Relaxed structures from a DFT study of Ag at the Σ13 (510)[001] symmetric tilt grain boundary in fcc Cu

They can include metastable forms and reference structures, such as a clean host or a free molecule. Learned potentials proposed many of the starting structures, and made any amorphous part.

A periodic cell (1 Ag and 203 Cu atoms), relaxed in r2SCAN with the first 36 atoms held:
204
Lattice="10.727 0 0 0 9.1162 0 0 0 24.288" pbc="T T T"
Cu 2.682 0.606 0
Cu 6.257 0.606 0
Cu 9.833 0.606 0
Cu 0.894 4.289 0
Cu 4.47 4.289 0
Cu 8.045 4.289 0
Cu 2.682 6.128 0
Cu 6.257 6.128 0
Cu 9.833 6.128 0
Cu 0.894 7.963 0
Cu 4.47 7.963 0
Cu 8.045 7.963 0
Cu 2.682 2.718 1.156
Cu 6.257 2.718 1.156
Cu 9.833 2.718 1.156
Cu 0.894 0.916 1.518
Cu 4.47 0.916 1.518
Cu 8.045 0.916 1.518
Cu 2.682 8.123 1.769
Cu 6.257 8.123 1.769
Cu 9.833 8.123 1.769
Cu 0.894 6.397 1.901
Cu 4.47 6.397 1.901
Cu 8.045 6.397 1.901
Cu 0.894 6.397 22.387
Cu 4.47 6.397 22.387
Cu 8.045 6.397 22.387
Cu 2.682 8.123 22.519
Cu 6.257 8.123 22.519
Cu 9.833 8.123 22.519
Cu 0.894 0.916 22.77
Cu 4.47 0.916 22.77
Cu 8.045 0.916 22.77
Cu 2.682 2.718 23.132
Cu 6.257 2.718 23.132
Cu 9.833 2.718 23.132
Cu 2.682 4.811 2.242
Cu 6.258 4.81 2.243
Cu 9.834 4.81 2.242
Cu 0.896 3.08 2.743
Cu 4.47 3.08 2.743
Cu 8.046 3.08 2.744
Cu 2.683 1.213 3.151
Cu 6.257 1.214 3.152
Cu 9.835 1.213 3.151
Cu 0.896 8.514 3.485
Cu 4.47 8.514 3.485
Cu 8.047 8.514 3.484
Cu 2.683 6.786 3.807
Cu 6.258 6.786 3.806
Cu 9.835 6.786 3.806
Cu 0.898 5.115 4.109
Cu 4.47 5.115 4.109
Cu 8.047 5.116 4.109
Cu 2.684 3.381 4.447
Cu 6.258 3.381 4.445
Cu 9.837 3.381 4.444
Cu 0.899 1.587 4.823
Cu 4.471 1.587 4.823
Cu 8.048 1.586 4.82
Cu 2.685 8.914 5.21
Cu 6.259 8.914 5.207
Cu 9.839 8.914 5.207
Cu 0.9 7.156 5.588
Cu 4.471 7.157 5.588
Cu 8.049 7.158 5.585
Cu 2.686 5.418 5.921
Cu 6.258 5.418 5.917
Cu 9.841 5.418 5.917
Cu 0.9 3.692 6.22
Cu 4.472 3.692 6.22
Cu 8.05 3.689 6.213
Cu 6.261 1.953 6.544
Cu 9.839 1.953 6.544
Cu 2.687 1.955 6.551
Cu 0.902 0.198 6.924
Cu 4.473 0.198 6.924
Cu 8.051 0.198 6.92
Cu 2.688 7.522 7.315
Cu 6.261 7.526 7.305
Cu 9.842 7.526 7.306
Cu 0.902 5.731 7.695
Cu 4.474 5.731 7.695
Cu 8.052 5.727 7.674
Cu 2.688 4 8.036
Cu 6.266 3.992 8.025
Cu 9.838 3.992 8.025
Cu 0.901 2.322 8.331
Cu 4.477 2.322 8.33
Cu 8.053 2.321 8.327
Cu 6.265 0.596 8.643
Cu 9.84 0.596 8.643
Cu 2.689 0.59 8.655
Cu 0.902 7.902 8.984
Cu 4.477 7.902 8.983
Cu 8.053 7.896 8.973
Cu 2.689 6.04 9.41
Cu 6.283 6.037 9.374
Cu 9.822 6.036 9.375
Cu 0.885 4.301 9.892
Cu 4.494 4.301 9.891
Cu 8.053 4.299 9.894
Cu 2.69 2.693 10.218
Cu 6.274 2.702 10.233
Cu 9.833 2.702 10.233
Cu 0.898 0.982 10.37
Cu 4.484 0.982 10.37
Cu 8.055 0.978 10.366
Cu 2.691 8.191 10.639
Cu 6.278 8.205 10.614
Cu 9.831 8.205 10.614
Cu 0.842 6.42 10.975
Cu 4.538 6.42 10.975
Cu 8.052 6.391 10.987
Cu 2.691 1.149 12.148
Cu 6.288 1.136 12.148
Cu 9.822 1.136 12.148
Cu 0.848 2.92 12.145
Cu 4.534 2.919 12.145
Cu 8.055 2.977 12.146
Ag 2.691 4.833 12.144
Cu 6.274 4.81 12.135
Cu 9.832 4.81 12.132
Cu 0.891 8.515 12.148
Cu 4.492 8.515 12.149
Cu 8.055 8.496 12.148
Cu 0.841 6.419 13.315
Cu 4.543 6.42 13.316
Cu 8.056 6.39 13.303
Cu 2.692 8.19 13.657
Cu 6.279 8.204 13.682
Cu 9.832 8.204 13.682
Cu 0.899 0.982 13.925
Cu 4.485 0.982 13.925
Cu 8.055 0.978 13.93
Cu 2.692 2.696 14.072
Cu 6.277 2.705 14.057
Cu 9.835 2.704 14.057
Cu 0.888 4.303 14.399
Cu 4.498 4.303 14.398
Cu 8.057 4.299 14.396
Cu 2.691 6.038 14.88
Cu 6.286 6.036 14.918
Cu 9.824 6.036 14.919
Cu 0.904 7.902 15.309
Cu 4.479 7.902 15.308
Cu 8.055 7.895 15.319
Cu 2.69 0.591 15.637
Cu 6.266 0.597 15.648
Cu 9.841 0.597 15.649
Cu 0.902 2.325 15.961
Cu 4.478 2.325 15.961
Cu 8.053 2.324 15.965
Cu 2.69 3.999 16.255
Cu 6.268 3.991 16.267
Cu 9.84 3.991 16.267
Cu 0.903 5.731 16.596
Cu 4.476 5.731 16.596
Cu 8.053 5.727 16.618
Cu 2.69 7.522 16.974
Cu 6.263 7.527 16.984
Cu 9.844 7.527 16.984
Cu 0.903 0.199 17.366
Cu 4.474 0.199 17.366
Cu 8.052 0.199 17.371
Cu 2.687 1.954 17.74
Cu 6.262 1.952 17.748
Cu 9.84 1.952 17.748
Cu 0.901 3.691 18.073
Cu 4.473 3.691 18.073
Cu 8.05 3.688 18.08
Cu 2.687 5.419 18.367
Cu 6.259 5.419 18.371
Cu 9.842 5.419 18.371
Cu 0.901 7.158 18.701
Cu 4.472 7.158 18.701
Cu 8.05 7.159 18.705
Cu 2.686 8.913 19.08
Cu 6.26 8.913 19.083
Cu 9.839 8.913 19.083
Cu 0.898 1.587 19.469
Cu 4.47 1.587 19.468
Cu 8.048 1.586 19.471
Cu 2.684 3.38 19.843
Cu 6.259 3.381 19.844
Cu 9.837 3.381 19.845
Cu 0.897 5.116 20.18
Cu 4.47 5.116 20.18
Cu 8.047 5.117 20.18
Cu 2.684 6.785 20.482
Cu 6.259 6.785 20.483
Cu 9.837 6.785 20.483
Cu 0.897 8.514 20.805
Cu 4.471 8.514 20.804
Cu 8.047 8.514 20.805
Cu 2.683 1.212 21.138
Cu 6.258 1.213 21.137
Cu 9.835 1.213 21.138
Cu 0.895 3.08 21.545
Cu 4.469 3.08 21.545
Cu 8.046 3.08 21.544
Cu 2.681 4.81 22.048
Cu 6.256 4.81 22.047
Cu 9.832 4.81 22.047

A periodic cell (1 Ag and 203 Cu atoms), relaxed in r2SCAN with the first 36 atoms held:
204
Lattice="10.727 0 0 0 9.1162 0 0 0 24.288" pbc="T T T"
Cu 2.682 0.606 0
Cu 6.257 0.606 0
Cu 9.833 0.606 0
Cu 0.894 4.289 0
Cu 4.47 4.289 0
Cu 8.045 4.289 0
Cu 2.682 6.128 0
Cu 6.257 6.128 0
Cu 9.833 6.128 0
Cu 0.894 7.963 0
Cu 4.47 7.963 0
Cu 8.045 7.963 0
Cu 2.682 2.718 1.156
Cu 6.257 2.718 1.156
Cu 9.833 2.718 1.156
Cu 0.894 0.916 1.518
Cu 4.47 0.916 1.518
Cu 8.045 0.916 1.518
Cu 2.682 8.123 1.769
Cu 6.257 8.123 1.769
Cu 9.833 8.123 1.769
Cu 0.894 6.397 1.901
Cu 4.47 6.397 1.901
Cu 8.045 6.397 1.901
Cu 0.894 6.397 22.387
Cu 4.47 6.397 22.387
Cu 8.045 6.397 22.387
Cu 2.682 8.123 22.519
Cu 6.257 8.123 22.519
Cu 9.833 8.123 22.519
Cu 0.894 0.916 22.77
Cu 4.47 0.916 22.77
Cu 8.045 0.916 22.77
Cu 2.682 2.718 23.132
Cu 6.257 2.718 23.132
Cu 9.833 2.718 23.132
Cu 2.682 4.811 2.241
Cu 6.258 4.811 2.24
Cu 9.834 4.811 2.241
Cu 0.895 3.08 2.743
Cu 4.47 3.081 2.741
Cu 8.047 3.081 2.741
Cu 6.258 1.216 3.149
Cu 2.681 1.214 3.151
Cu 9.835 1.214 3.151
Cu 0.895 8.516 3.482
Cu 4.47 8.516 3.482
Cu 8.048 8.516 3.482
Cu 2.682 6.787 3.802
Cu 6.259 6.787 3.804
Cu 9.835 6.787 3.803
Cu 0.896 5.116 4.106
Cu 4.471 5.118 4.105
Cu 8.048 5.117 4.105
Cu 2.683 3.382 4.444
Cu 6.26 3.383 4.439
Cu 9.836 3.381 4.444
Cu 0.897 1.587 4.824
Cu 4.471 1.588 4.817
Cu 8.05 1.589 4.817
Cu 2.683 8.915 5.206
Cu 6.261 8.918 5.2
Cu 9.838 8.915 5.206
Cu 0.898 7.16 5.582
Cu 4.471 7.162 5.581
Cu 8.051 7.162 5.581
Cu 2.685 5.423 5.909
Cu 6.261 5.422 5.913
Cu 9.838 5.423 5.91
Cu 0.898 3.694 6.216
Cu 4.476 3.692 6.209
Cu 8.048 3.692 6.209
Cu 2.686 1.952 6.545
Cu 6.262 1.957 6.538
Cu 9.837 1.952 6.545
Cu 0.899 0.192 6.927
Cu 4.473 0.203 6.917
Cu 8.052 0.203 6.917
Cu 2.686 7.525 7.31
Cu 6.263 7.538 7.292
Cu 9.84 7.525 7.31
Cu 0.9 5.747 7.681
Cu 4.473 5.734 7.673
Cu 8.053 5.735 7.674
Cu 2.697 4.002 8.008
Cu 6.263 3.995 8.024
Cu 9.83 4.003 8.008
Cu 0.901 2.312 8.321
Cu 4.479 2.328 8.326
Cu 8.05 2.327 8.326
Cu 6.264 0.61 8.638
Cu 2.691 0.587 8.65
Cu 9.838 0.588 8.651
Cu 0.902 7.891 8.994
Cu 4.479 7.909 8.971
Cu 8.051 7.91 8.971
Cu 6.263 6.056 9.337
Cu 2.717 6.037 9.402
Cu 9.812 6.037 9.403
Cu 0.901 4.324 9.782
Cu 4.492 4.312 9.902
Cu 8.038 4.312 9.901
Cu 2.704 2.701 10.189
Cu 6.265 2.71 10.241
Cu 9.827 2.702 10.189
Cu 0.902 0.963 10.367
Cu 4.478 0.991 10.373
Cu 8.055 0.991 10.373
Cu 2.701 8.185 10.634
Cu 6.266 8.239 10.604
Cu 9.832 8.185 10.634
Cu 0.903 6.371 10.974
Cu 4.558 6.428 10.973
Cu 7.969 6.428 10.973
Cu 9.694 4.95 12.008
Cu 2.838 4.952 12.027
Cu 0.903 8.476 12.15
Cu 2.694 1.134 12.153
Cu 9.838 1.134 12.153
Cu 6.267 1.16 12.152
Cu 4.459 2.973 12.151
Cu 8.074 2.974 12.15
Ag 0.903 3.15 12.167
Cu 6.266 4.792 12.18
Cu 4.49 8.516 12.152
Cu 8.044 8.515 12.152
Cu 0.902 6.326 13.291
Cu 4.5 6.403 13.301
Cu 8.038 6.401 13.3
Cu 2.695 8.174 13.662
Cu 6.268 8.203 13.68
Cu 9.841 8.174 13.662
Cu 0.904 0.95 13.938
Cu 4.483 0.983 13.928
Cu 8.052 0.982 13.928
Cu 2.704 2.685 14.122
Cu 6.268 2.714 14.054
Cu 9.832 2.684 14.123
Cu 4.481 4.303 14.392
Cu 8.057 4.302 14.393
Cu 0.905 4.311 14.547
Cu 2.7 6.028 14.903
Cu 6.268 6.029 14.905
Cu 9.834 6.029 14.906
Cu 0.903 7.869 15.295
Cu 4.479 7.891 15.309
Cu 8.054 7.89 15.309
Cu 2.694 0.572 15.646
Cu 6.266 0.593 15.646
Cu 9.838 0.572 15.646
Cu 0.902 2.298 15.986
Cu 4.483 2.319 15.97
Cu 8.048 2.319 15.97
Cu 2.703 3.992 16.294
Cu 6.266 3.99 16.267
Cu 9.829 3.992 16.294
Cu 0.902 5.738 16.631
Cu 4.482 5.726 16.608
Cu 8.049 5.726 16.609
Cu 2.692 7.516 16.983
Cu 6.265 7.52 16.98
Cu 9.839 7.516 16.983
Cu 0.9 0.179 17.365
Cu 4.478 0.191 17.369
Cu 8.049 0.19 17.369
Cu 2.691 1.94 17.749
Cu 6.263 1.947 17.75
Cu 9.836 1.94 17.75
Cu 0.899 3.685 18.084
Cu 4.479 3.685 18.085
Cu 8.046 3.685 18.085
Cu 2.691 5.417 18.383
Cu 6.263 5.415 18.375
Cu 9.834 5.417 18.383
Cu 0.899 7.155 18.713
Cu 4.477 7.155 18.706
Cu 8.048 7.155 18.706
Cu 2.687 8.906 19.084
Cu 6.261 8.908 19.085
Cu 9.836 8.906 19.084
Cu 0.897 1.578 19.467
Cu 4.473 1.58 19.472
Cu 8.047 1.58 19.472
Cu 2.685 3.375 19.846
Cu 9.835 3.375 19.846
Cu 6.26 3.376 19.851
Cu 0.896 5.113 20.185
Cu 4.473 5.114 20.186
Cu 8.046 5.114 20.186
Cu 2.686 6.783 20.488
Cu 6.26 6.783 20.486
Cu 9.835 6.783 20.488
Cu 0.896 8.512 20.808
Cu 4.472 8.511 20.807
Cu 8.047 8.511 20.807
Cu 2.683 1.21 21.138
Cu 6.259 1.21 21.139
Cu 9.835 1.21 21.138
Cu 0.894 3.076 21.544
Cu 4.47 3.078 21.546
Cu 8.046 3.078 21.546
Cu 2.681 4.809 22.049
Cu 9.833 4.809 22.049
Cu 6.257 4.809 22.051

A periodic cell (1 Ag and 204 Cu atoms), relaxed in r2SCAN with the first 36 atoms held:
205
Lattice="10.727 0 0 0 9.1162 0 0 0 24.288" pbc="T T T"
Cu 2.682 0.606 0
Cu 6.257 0.606 0
Cu 9.833 0.606 0
Cu 0.894 4.289 0
Cu 4.47 4.289 0
Cu 8.045 4.289 0
Cu 2.682 6.128 0
Cu 6.257 6.128 0
Cu 9.833 6.128 0
Cu 0.894 7.963 0
Cu 4.47 7.963 0
Cu 8.045 7.963 0
Cu 2.682 2.718 1.156
Cu 6.257 2.718 1.156
Cu 9.833 2.718 1.156
Cu 0.894 0.916 1.518
Cu 4.47 0.916 1.518
Cu 8.045 0.916 1.518
Cu 2.682 8.123 1.769
Cu 6.257 8.123 1.769
Cu 9.833 8.123 1.769
Cu 0.894 6.397 1.901
Cu 4.47 6.397 1.901
Cu 8.045 6.397 1.901
Cu 0.894 6.397 22.387
Cu 4.47 6.397 22.387
Cu 8.045 6.397 22.387
Cu 2.682 8.123 22.519
Cu 6.257 8.123 22.519
Cu 9.833 8.123 22.519
Cu 0.894 0.916 22.77
Cu 4.47 0.916 22.77
Cu 8.045 0.916 22.77
Cu 2.682 2.718 23.132
Cu 6.257 2.718 23.132
Cu 9.833 2.718 23.132
Cu 2.682 4.814 2.228
Cu 6.257 4.811 2.234
Cu 9.834 4.812 2.233
Cu 0.895 3.083 2.731
Cu 4.469 3.082 2.733
Cu 8.046 3.083 2.733
Cu 2.682 1.211 3.147
Cu 6.255 1.212 3.142
Cu 9.836 1.212 3.142
Cu 0.899 8.511 3.481
Cu 4.465 8.511 3.479
Cu 8.046 8.51 3.473
Cu 2.681 6.783 3.802
Cu 6.253 6.781 3.798
Cu 9.839 6.782 3.798
Cu 0.899 5.114 4.096
Cu 4.465 5.114 4.096
Cu 8.047 5.114 4.098
Cu 2.682 3.388 4.425
Cu 6.256 3.38 4.426
Cu 9.838 3.38 4.427
Cu 0.897 1.59 4.805
Cu 4.469 1.587 4.805
Cu 8.048 1.582 4.798
Cu 2.683 8.909 5.207
Cu 6.257 8.909 5.183
Cu 9.839 8.908 5.186
Cu 0.906 7.146 5.586
Cu 4.46 7.147 5.579
Cu 8.049 7.151 5.558
Cu 2.681 5.413 5.918
Cu 6.246 5.411 5.899
Cu 9.851 5.411 5.901
Cu 0.897 3.696 6.205
Cu 4.47 3.693 6.2
Cu 8.048 3.678 6.186
Cu 6.262 1.946 6.514
Cu 9.834 1.948 6.517
Cu 2.684 1.976 6.508
Cu 0.891 0.191 6.893
Cu 4.478 0.188 6.895
Cu 8.049 0.189 6.887
Cu 2.687 7.507 7.329
Cu 6.26 7.521 7.264
Cu 9.836 7.515 7.275
Cu 8.05 5.712 7.614
Cu 0.911 5.723 7.719
Cu 4.457 5.72 7.696
Cu 2.684 4.007 8.038
Cu 6.27 3.977 7.998
Cu 9.828 3.98 8.001
Cu 0.882 2.316 8.294
Cu 4.491 2.315 8.29
Cu 8.051 2.305 8.302
Cu 2.688 0.627 8.549
Cu 6.27 0.581 8.608
Cu 9.829 0.58 8.61
Cu 8.048 7.883 8.939
Cu 0.875 7.896 8.954
Cu 4.502 7.884 8.966
Cu 6.313 6.035 9.29
Cu 9.764 6.026 9.327
Cu 2.709 6.049 9.508
Cu 0.867 4.259 9.878
Cu 4.51 4.257 9.866
Cu 8.041 4.289 9.875
Cu 2.689 2.625 10.134
Cu 6.306 2.668 10.206
Cu 9.794 2.672 10.205
Cu 8.053 0.936 10.34
Cu 0.86 0.983 10.346
Cu 4.517 0.982 10.345
Cu 2.687 8.396 10.474
Cu 6.284 8.208 10.596
Cu 9.818 8.199 10.597
Cu 0.711 6.375 10.933
Cu 4.717 6.34 10.984
Cu 8.005 6.38 10.979
Cu 9.742 4.756 12.017
Cu 6.317 1.08 12.15
Cu 9.794 1.08 12.147
Cu 2.692 1.214 12.147
Cu 0.713 2.843 12.146
Cu 4.671 2.845 12.143
Cu 8.057 2.905 12.146
Ag 2.692 4.396 12.143
Cu 2.692 6.806 12.149
Cu 4.466 8.502 12.147
Cu 8.056 8.463 12.149
Cu 6.371 4.758 12.247
Cu 0.918 8.502 12.151
Cu 0.659 6.341 13.305
Cu 8.107 6.378 13.311
Cu 4.677 6.373 13.356
Cu 6.294 8.197 13.699
Cu 9.826 8.21 13.703
Cu 2.697 8.394 13.822
Cu 4.523 0.985 13.949
Cu 8.057 0.936 13.956
Cu 0.868 0.982 13.951
Cu 6.317 2.677 14.084
Cu 9.806 2.669 14.084
Cu 2.692 2.629 14.156
Cu 0.872 4.26 14.425
Cu 4.515 4.26 14.412
Cu 8.071 4.29 14.415
Cu 2.673 6.05 14.78
Cu 6.347 6.024 14.965
Cu 9.795 6.037 15.005
Cu 0.88 7.884 15.328
Cu 4.508 7.896 15.337
Cu 8.06 7.883 15.354
Cu 2.692 0.628 15.743
Cu 6.277 0.583 15.681
Cu 9.836 0.583 15.686
Cu 0.889 2.317 16.002
Cu 4.496 2.319 15.999
Cu 8.056 2.308 15.99
Cu 2.694 4.008 16.253
Cu 6.277 3.98 16.29
Cu 9.836 3.976 16.294
Cu 0.922 5.721 16.595
Cu 4.467 5.724 16.571
Cu 8.055 5.712 16.68
Cu 2.691 7.507 16.96
Cu 6.268 7.515 17.014
Cu 9.845 7.522 17.026
Cu 0.897 0.19 17.397
Cu 4.484 0.192 17.398
Cu 8.053 0.192 17.403
Cu 6.266 1.947 17.775
Cu 9.839 1.946 17.779
Cu 2.69 1.976 17.784
Cu 0.903 3.694 18.093
Cu 4.476 3.697 18.087
Cu 8.051 3.678 18.107
Cu 2.693 5.414 18.372
Cu 6.248 5.412 18.387
Cu 9.855 5.411 18.39
Cu 0.913 7.148 18.71
Cu 4.467 7.147 18.704
Cu 8.05 7.154 18.731
Cu 2.688 8.909 19.083
Cu 6.26 8.907 19.103
Cu 9.842 8.908 19.108
Cu 0.9 1.588 19.487
Cu 4.472 1.59 19.486
Cu 8.048 1.582 19.495
Cu 2.687 3.388 19.866
Cu 6.258 3.381 19.862
Cu 9.839 3.381 19.863
Cu 0.903 5.115 20.193
Cu 4.469 5.115 20.193
Cu 8.047 5.115 20.19
Cu 2.687 6.782 20.487
Cu 6.255 6.78 20.491
Cu 9.841 6.78 20.491
Cu 0.902 8.511 20.81
Cu 4.468 8.511 20.808
Cu 8.047 8.51 20.817
Cu 2.684 1.211 21.143
Cu 6.256 1.211 21.147
Cu 9.837 1.212 21.148
Cu 0.896 3.082 21.556
Cu 4.47 3.083 21.556
Cu 8.046 3.083 21.555
Cu 2.681 4.814 22.062
Cu 6.257 4.811 22.057
Cu 9.833 4.811 22.056

A periodic cell (1 Ag and 203 Cu atoms), relaxed in r2SCAN with the first 36 atoms held:
204
Lattice="10.727 0 0 0 9.1162 0 0 0 24.288" pbc="T T T"
Cu 2.682 0.606 0
Cu 6.257 0.606 0
Cu 9.833 0.606 0
Cu 0.894 4.289 0
Cu 4.47 4.289 0
Cu 8.045 4.289 0
Cu 2.682 6.128 0
Cu 6.257 6.128 0
Cu 9.833 6.128 0
Cu 0.894 7.963 0
Cu 4.47 7.963 0
Cu 8.045 7.963 0
Cu 2.682 2.718 1.156
Cu 6.257 2.718 1.156
Cu 9.833 2.718 1.156
Cu 0.894 0.916 1.518
Cu 4.47 0.916 1.518
Cu 8.045 0.916 1.518
Cu 2.682 8.123 1.769
Cu 6.257 8.123 1.769
Cu 9.833 8.123 1.769
Cu 0.894 6.397 1.901
Cu 4.47 6.397 1.901
Cu 8.045 6.397 1.901
Cu 0.894 6.397 22.387
Cu 4.47 6.397 22.387
Cu 8.045 6.397 22.387
Cu 2.682 8.123 22.519
Cu 6.257 8.123 22.519
Cu 9.833 8.123 22.519
Cu 0.894 0.916 22.77
Cu 4.47 0.916 22.77
Cu 8.045 0.916 22.77
Cu 2.682 2.718 23.132
Cu 6.257 2.718 23.132
Cu 9.833 2.718 23.132
Cu 2.683 4.81 2.241
Cu 6.257 4.81 2.239
Cu 9.834 4.81 2.239
Cu 0.897 3.078 2.744
Cu 4.469 3.078 2.744
Cu 8.046 3.08 2.74
Cu 2.683 1.213 3.153
Cu 6.257 1.214 3.151
Cu 9.836 1.213 3.15
Cu 0.897 8.515 3.483
Cu 4.469 8.516 3.483
Cu 8.047 8.515 3.482
Cu 2.683 6.787 3.801
Cu 6.258 6.787 3.802
Cu 9.835 6.787 3.802
Cu 0.896 5.116 4.104
Cu 4.472 5.116 4.104
Cu 8.047 5.116 4.102
Cu 2.684 3.379 4.448
Cu 6.26 3.379 4.441
Cu 9.835 3.38 4.441
Cu 0.898 1.585 4.826
Cu 4.471 1.585 4.826
Cu 8.049 1.585 4.817
Cu 2.685 8.914 5.211
Cu 6.259 8.915 5.204
Cu 9.839 8.915 5.204
Cu 0.898 7.16 5.582
Cu 4.473 7.16 5.582
Cu 8.049 7.162 5.577
Cu 2.686 5.425 5.904
Cu 6.265 5.422 5.907
Cu 9.834 5.422 5.907
Cu 0.89 3.691 6.211
Cu 4.482 3.691 6.211
Cu 8.05 3.688 6.207
Cu 6.268 1.949 6.544
Cu 9.833 1.949 6.544
Cu 2.687 1.95 6.555
Cu 0.9 0.193 6.93
Cu 4.474 0.193 6.93
Cu 8.051 0.196 6.92
Cu 2.688 7.518 7.312
Cu 6.264 7.532 7.302
Cu 9.839 7.532 7.302
Cu 0.889 5.738 7.675
Cu 4.487 5.737 7.675
Cu 8.052 5.744 7.672
Cu 2.688 4.015 7.976
Cu 6.294 4 8.013
Cu 9.81 4 8.013
Cu 0.879 2.32 8.32
Cu 4.5 2.321 8.321
Cu 8.053 2.313 8.336
Cu 2.689 0.58 8.652
Cu 6.269 0.585 8.652
Cu 9.837 0.585 8.652
Cu 0.904 7.885 8.993
Cu 4.476 7.884 8.993
Cu 8.053 7.907 8.986
Cu 2.689 6.01 9.392
Cu 6.288 6.071 9.379
Cu 9.817 6.07 9.381
Cu 0.773 4.358 9.835
Cu 4.608 4.359 9.836
Cu 8.053 4.305 9.904
Cu 6.279 2.689 10.243
Cu 9.829 2.689 10.243
Ag 2.691 2.828 10.326
Cu 0.878 0.949 10.38
Cu 4.504 0.948 10.38
Cu 8.055 0.972 10.382
Cu 2.691 8.186 10.638
Cu 6.267 8.194 10.639
Cu 9.842 8.194 10.639
Cu 0.915 6.382 11.005
Cu 4.465 6.382 11.005
Cu 8.052 6.404 10.994
Cu 6.301 4.836 12.117
Cu 9.805 4.835 12.107
Cu 2.692 1.102 12.207
Cu 6.273 1.139 12.164
Cu 9.837 1.139 12.164
Cu 0.832 3 12.213
Cu 4.552 2.999 12.212
Cu 8.054 2.972 12.158
Cu 0.9 8.49 12.168
Cu 4.483 8.49 12.168
Cu 8.055 8.502 12.161
Cu 2.692 4.841 12.385
Cu 0.862 6.384 13.321
Cu 4.521 6.385 13.322
Cu 8.057 6.39 13.311
Cu 2.692 8.164 13.68
Cu 6.276 8.192 13.686
Cu 9.836 8.192 13.686
Cu 0.894 0.978 13.937
Cu 4.489 0.978 13.937
Cu 8.056 0.976 13.938
Cu 2.692 2.713 14.063
Cu 6.282 2.702 14.079
Cu 9.829 2.702 14.079
Cu 0.893 4.297 14.425
Cu 4.493 4.298 14.424
Cu 8.057 4.301 14.407
Cu 2.691 6.016 14.891
Cu 6.283 6.031 14.922
Cu 9.828 6.031 14.924
Cu 0.9 7.891 15.314
Cu 4.482 7.891 15.314
Cu 8.055 7.891 15.323
Cu 2.69 0.59 15.638
Cu 6.268 0.59 15.655
Cu 9.839 0.589 15.655
Cu 0.901 2.318 15.972
Cu 4.478 2.318 15.972
Cu 8.053 2.321 15.975
Cu 2.69 3.988 16.276
Cu 6.268 3.989 16.279
Cu 9.839 3.989 16.279
Cu 0.903 5.727 16.609
Cu 4.476 5.727 16.608
Cu 8.053 5.724 16.623
Cu 2.689 7.518 16.976
Cu 6.264 7.522 16.989
Cu 9.842 7.522 16.99
Cu 0.903 0.193 17.37
Cu 4.473 0.193 17.37
Cu 8.052 0.194 17.377
Cu 2.687 1.946 17.747
Cu 6.262 1.947 17.754
Cu 9.84 1.947 17.754
Cu 0.9 3.687 18.082
Cu 4.474 3.687 18.081
Cu 8.05 3.685 18.088
Cu 2.687 5.417 18.374
Cu 6.26 5.416 18.378
Cu 9.841 5.416 18.379
Cu 0.901 7.155 18.706
Cu 4.472 7.155 18.706
Cu 8.05 7.156 18.71
Cu 2.686 8.908 19.083
Cu 6.259 8.909 19.087
Cu 9.839 8.909 19.087
Cu 0.898 1.583 19.473
Cu 4.47 1.583 19.473
Cu 8.048 1.582 19.475
Cu 2.684 3.378 19.847
Cu 6.259 3.378 19.849
Cu 9.837 3.378 19.85
Cu 0.897 5.115 20.184
Cu 4.47 5.115 20.184
Cu 8.047 5.115 20.185
Cu 2.684 6.783 20.486
Cu 6.259 6.783 20.486
Cu 9.837 6.783 20.486
Cu 0.897 8.512 20.807
Cu 4.471 8.512 20.807
Cu 8.047 8.512 20.808
Cu 2.683 1.211 21.139
Cu 6.258 1.211 21.139
Cu 9.835 1.211 21.14
Cu 0.895 3.079 21.548
Cu 4.469 3.079 21.547
Cu 8.046 3.08 21.547
Cu 2.681 4.81 22.051
Cu 6.256 4.81 22.051
Cu 9.832 4.81 22.051
